Relaxed crystal structures

V4Pd21 (I4/m), relaxed in r2SCAN:
{"group": "I4/m", "cell": {"a": 13.76, "c": 3.877}, "sites": [["V", "8h", 0.4008, 0.2012, 0], ["Pd", "2a", 0, 0, 0], ["Pd", "8h", 0.2035, -0.0022, 0], ["Pd", "8h", 0.3992, 0.0001, 0], ["Pd", "8h", 0.2003, 0.2013, 0], ["Pd", "8h", 0.3995, 0.3968, 0], ["Pd", "8h", 0.1976, 0.3987, 0]]}

WCo4Pd5 (Cmmm), relaxed in r2SCAN:
{"group": "Cmmm", "cell": {"a": 3.891, "b": 17.776, "c": 3.879}, "sites": [["W", "2a", 0, 0, 0], ["Pd", "2c", 0.5, 0, 0.5], ["Pd", "4i", 0, 0.392, 0], ["Pd", "4j", 0, 0.1083, 0.5], ["Co", "4i", 0, 0.2151, 0], ["Co", "4j", 0, 0.2886, 0.5]]}

Co2Pd5Pt2Sn (Cmmm), relaxed in r2SCAN:
{"group": "Cmmm", "cell": {"a": 4.005, "b": 19.128, "c": 3.885}, "sites": [["Sn", "2a", 0, 0, 0], ["Pd", "2c", 0.5, 0, 0.5], ["Pd", "4i", 0, 0.3922, 0], ["Pd", "4j", 0, 0.1038, 0.5], ["Pt", "4i", 0, 0.2037, 0], ["Co", "4j", 0, 0.2956, 0.5]]}

HfCo6Pd8 (P-3), relaxed in r2SCAN:
{"group": "P-3", "cell": {"a": 4.888, "c": 19.822}, "sites": [["Co", "1a", 0, 0, 0], ["Co", "3e", 0.5, 0, 0], ["Co", "2d", "1/3", "2/3", 0.1044], ["Co", "6g", 0.3318, 0.1851, 0.1013], ["Pd", "6g", 0.3374, -0.0055, 0.2163], ["Hf", "2c", 0, 0, 0.3311], ["Pd", "2d", "1/3", "2/3", 0.331], ["Pd", "2d", "2/3", "1/3", 0.3291], ["Pd", "6g", 0.669, 0.0012, 0.4422]]}

Co4Pd6Pt4Be (I4/mmm), relaxed in r2SCAN:
{"group": "I4/mmm", "cell": {"a": 2.737, "c": 54.09}, "sites": [["Be", "2a", 0, 0, 0], ["Pd", "4e", 0, 0, 0.474], ["Pd", "4e", 0, 0, 0.0641], ["Pt", "4e", 0, 0, 0.3982], ["Co", "4e", 0, 0, 0.1345], ["Co", "4e", 0, 0, 0.3389], ["Pt", "4e", 0, 0, 0.1938], ["Pd", "4e", 0, 0, 0.2686]]}

Co8Ir2Pd9Sn (P4/mmm), relaxed in r2SCAN:
{"group": "P4/mmm", "cell": {"a": 4.052, "c": 16.642}, "sites": [["Sn", "1a", 0, 0, 0], ["Pd", "1c", 0.5, 0.5, 0], ["Pd", "4i", 0, 0.5, 0.1145], ["Pd", "2g", 0, 0, 0.23], ["Pd", "2h", 0.5, 0.5, 0.2301], ["Co", "4i", 0, 0.5, 0.3277], ["Co", "2g", 0, 0, 0.4025], ["Co", "2h", 0.5, 0.5, 0.4027], ["Ir", "2e", 0, 0.5, 0.5]]}

Co6Rh4Pd9Sn (P4/mmm), relaxed in r2SCAN:
{"group": "P4/mmm", "cell": {"a": 3.966, "c": 17.628}, "sites": [["Sn", "1a", 0, 0, 0], ["Pd", "1c", 0.5, 0.5, 0], ["Pd", "4i", 0, 0.5, 0.112], ["Pd", "2g", 0, 0, 0.2235], ["Pd", "2h", 0.5, 0.5, 0.2231], ["Rh", "4i", 0, 0.5, 0.3321], ["Co", "2g", 0, 0, 0.4212], ["Co", "2h", 0.5, 0.5, 0.4212], ["Co", "2e", 0, 0.5, 0.5]]}

Co4Pd6Pt4Be (I4/mmm), relaxed in PBEsol:
{"group": "I4/mmm", "cell": {"a": 2.691, "c": 54.569}, "sites": [["Be", "2a", 0, 0, 0], ["Pd", "4e", 0, 0, 0.474], ["Pd", "4e", 0, 0, 0.0637], ["Pt", "4e", 0, 0, 0.399], ["Co", "4e", 0, 0, 0.1335], ["Co", "4e", 0, 0, 0.3383], ["Pt", "4e", 0, 0, 0.1943], ["Pd", "4e", 0, 0, 0.2685]]}

Co4Pd6Pt4Zn (I4/mmm), relaxed in PBEsol:
{"group": "I4/mmm", "cell": {"a": 2.699, "c": 55.72}, "sites": [["Zn", "2a", 0, 0, 0], ["Pd", "4e", 0, 0, 0.4681], ["Pd", "4e", 0, 0, 0.0682], ["Pt", "4e", 0, 0, 0.3954], ["Co", "4e", 0, 0, 0.1364], ["Co", "4e", 0, 0, 0.3362], ["Pt", "4e", 0, 0, 0.1956], ["Pd", "4e", 0, 0, 0.268]]}
